Relaxed structures: I-42m Cu2CdSiTe4(001) on Fm-3m BaO(100)

2 cells of Cu2CdSiTe4(001) on 5 of BaO(100), with [110] along [01-3]; the film is strained by +0.8% and +0.8% in the plane and −1.0% along its normal. The learned potential PET-MAD placed the film on the substrate, for up to three pairs of terminations. DFT then relaxed up to 6 Å on each side of the interface, with the rest of the substrate held and the rest of the film rigid, and the same atoms of each slab alone.

The interface (35 Ba, 8 Cd, 16 Cu, 35 O, 8 Si and 32 Te atoms), relaxed in r2SCAN+rVV10:
134
Lattice="3.9007 7.8013 0 -7.8013 3.9007 0 0 0 53.76" pbc="T T F"
Ba -3.901 3.9 6.69
Ba 0 3.9 6.69
Ba -3.901 7.8 6.69
Ba -0.001 7.8 6.69
Ba 3.9 7.8 6.69
O -1.955 1.942 6.828
O -5.856 5.843 6.828
O -1.955 5.843 6.828
O 1.946 5.843 6.828
O -1.955 9.743 6.828
O -0.007 0.004 9.361
Ba -1.947 1.954 9.42
O -3.908 3.905 9.361
O -0.007 3.905 9.361
Ba -5.848 5.855 9.42
Ba -1.947 5.855 9.42
Ba 1.953 5.855 9.42
O -3.908 7.806 9.361
O -0.007 7.806 9.361
Ba -1.947 9.755 9.42
Ba 0 0 12.2
O -1.95 1.95 12.2
Ba -3.901 3.901 12.2
Ba 0 3.901 12.2
O -5.851 5.851 12.2
O -1.95 5.851 12.2
O 1.95 5.851 12.2
Ba -3.901 7.801 12.2
Ba 0 7.801 12.2
O -1.95 9.752 12.2
O 0 0 14.958
Ba -1.95 1.95 14.958
O -3.901 3.901 14.958
O 0 3.901 14.958
Ba -5.851 5.851 14.958
Ba -1.95 5.851 14.958
Ba 1.95 5.851 14.958
O -3.901 7.801 14.958
O 0 7.801 14.958
Ba -1.95 9.752 14.958
Ba 0 0 17.716
O -1.95 1.95 17.716
Ba -3.901 3.901 17.716
Ba 0 3.901 17.716
O -5.851 5.851 17.716
O -1.95 5.851 17.716
O 1.95 5.851 17.716
Ba -3.901 7.801 17.716
Ba 0 7.801 17.716
O -1.95 9.752 17.716
Ba -5.847 5.852 20.447
Ba 1.954 5.872 20.445
Ba -1.947 9.732 20.445
O -0.017 0.028 20.544
Ba -1.934 1.946 20.529
Ba -1.961 5.859 20.531
O -3.877 7.778 20.545
O 0.004 7.804 20.528
O -3.826 3.901 20.553
O -0.068 3.905 20.554
O 1.979 5.846 22.967
O -5.844 5.857 22.957
O -1.963 9.768 22.968
Ba -7.657 3.832 23.242
Ba -4.038 7.872 23.246
Ba -3.974 3.876 23.255
Ba 0.082 3.931 23.253
Ba 0.007 7.805 23.259
O -1.966 1.953 23.393
O -1.92 5.858 23.391
Cu -1.612 1.516 25.216
Cu -2.268 6.3 25.216
Te 1.727 6.974 26.334
Te -1.706 8.641 26.333
Te 0.189 2.866 26.501
Te -4.064 4.946 26.501
Cd -3.892 9.756 27.859
Si 0.01 7.806 28.009
Cd -1.939 3.903 28.054
Si -5.839 5.855 28.057
Te -3.006 1.788 29.607
Te -6.748 4.018 29.572
Te -0.87 6.018 29.605
Te -4.929 7.69 29.572
Cu -0.961 0.977 30.927
Cu -4.862 2.929 30.932
Cu 0.989 4.879 30.932
Cu -2.911 6.828 30.927
Te -0.157 3.012 32.265
Te -3.731 4.805 32.27
Te 2.12 6.755 32.27
Te -2.108 8.863 32.265
Si -1.944 3.904 33.846
Cd -5.849 5.852 33.849
Cd 0.003 7.803 33.849
Si -3.895 9.755 33.846
Te -2.833 2.112 35.423
Te -6.895 3.736 35.428
Te -1.044 5.686 35.428
Te -4.783 7.963 35.423
Cu -0.962 0.979 36.766
Cu -4.861 2.927 36.761
Cu 0.99 4.878 36.761
Cu -2.912 6.83 36.766
Te 0.17 2.854 38.104
Te -4.058 4.962 38.099
Te 1.793 6.912 38.099
Te -1.78 8.706 38.104
Cd -1.948 3.902 39.683
Si -5.845 5.854 39.68
Si 0.006 7.804 39.68
Cd -3.898 9.753 39.683
Te -2.995 1.785 41.262
Te -6.734 4.062 41.257
Te -0.883 6.012 41.257
Te -4.945 7.636 41.262
Cu -0.961 0.977 42.595
Cu -4.862 2.929 42.6
Cu 0.989 4.879 42.6
Cu -2.911 6.828 42.595
Te -0.134 3.016 43.928
Te -3.745 4.796 43.93
Te 2.106 6.746 43.93
Te -2.084 8.867 43.928
Si -1.941 3.902 45.488
Si -3.891 9.753 45.488
Cd -5.842 5.854 45.578
Cd 0.009 7.805 45.578
Te -2.6 2.063 47.108
Cu -4.865 2.916 47.106
Te -7.125 3.789 47.106
Cu 0.986 4.867 47.106
Te -1.274 5.739 47.106
Te -4.55 7.914 47.108

The strained slab of I-42m Cu2CdSiTe4(001) alone (8 Cd, 16 Cu, 8 Si and 32 Te atoms), relaxed in r2SCAN+rVV10:
64
Lattice="3.9007 7.8013 0 -7.8013 3.9007 0 0 0 34.56" pbc="T T F"
Cu -0.971 0.995 6.89
Te 0.322 3.031 6.909
Te -4.19 4.793 6.907
Te 1.66 6.743 6.907
Cu -2.921 6.846 6.889
Te -1.628 8.882 6.907
Cd -1.939 3.901 8.466
Si -5.839 5.854 8.543
Si 0.011 7.805 8.543
Cd -3.889 9.752 8.466
Te -2.976 1.8 10.115
Te -6.75 4.055 10.112
Te -0.899 6.005 10.112
Te -4.927 7.651 10.115
Cu -0.96 0.975 11.445
Cu -4.862 2.927 11.449
Cu 0.989 4.877 11.449
Cu -2.911 6.826 11.445
Te -0.157 3.01 12.783
Te -3.731 4.803 12.787
Te 2.12 6.753 12.787
Te -2.108 8.861 12.783
Si -1.944 3.902 14.363
Cd -5.848 5.85 14.366
Cd 0.003 7.801 14.366
Si -3.895 9.753 14.363
Te -2.833 2.11 15.941
Te -6.895 3.734 15.946
Te -1.044 5.684 15.946
Te -4.783 7.961 15.941
Cu -0.962 0.977 17.283
Cu -4.861 2.925 17.279
Cu 0.99 4.876 17.279
Cu -2.912 6.828 17.283
Te 0.17 2.853 18.621
Te -4.058 4.96 18.617
Te 1.793 6.91 18.617
Te -1.78 8.704 18.621
Cd -1.948 3.9 20.2
Si -5.845 5.852 20.197
Si 0.006 7.802 20.197
Cd -3.898 9.751 20.2
Te -2.995 1.783 21.78
Te -6.734 4.06 21.775
Te -0.882 6.011 21.775
Te -4.945 7.634 21.78
Cu -0.96 0.975 23.113
Cu -4.862 2.927 23.117
Cu 0.989 4.877 23.117
Cu -2.911 6.826 23.113
Te -0.134 3.014 24.445
Te -3.745 4.794 24.448
Te 2.106 6.744 24.448
Te -2.084 8.865 24.445
Si -1.941 3.9 26.005
Si -3.891 9.751 26.005
Cd -5.842 5.853 26.096
Cd 0.01 7.803 26.096
Te -2.6 2.061 27.626
Cu -4.865 2.914 27.624
Te -7.125 3.787 27.624
Cu 0.986 4.865 27.624
Te -1.274 5.737 27.624
Te -4.55 7.912 27.626
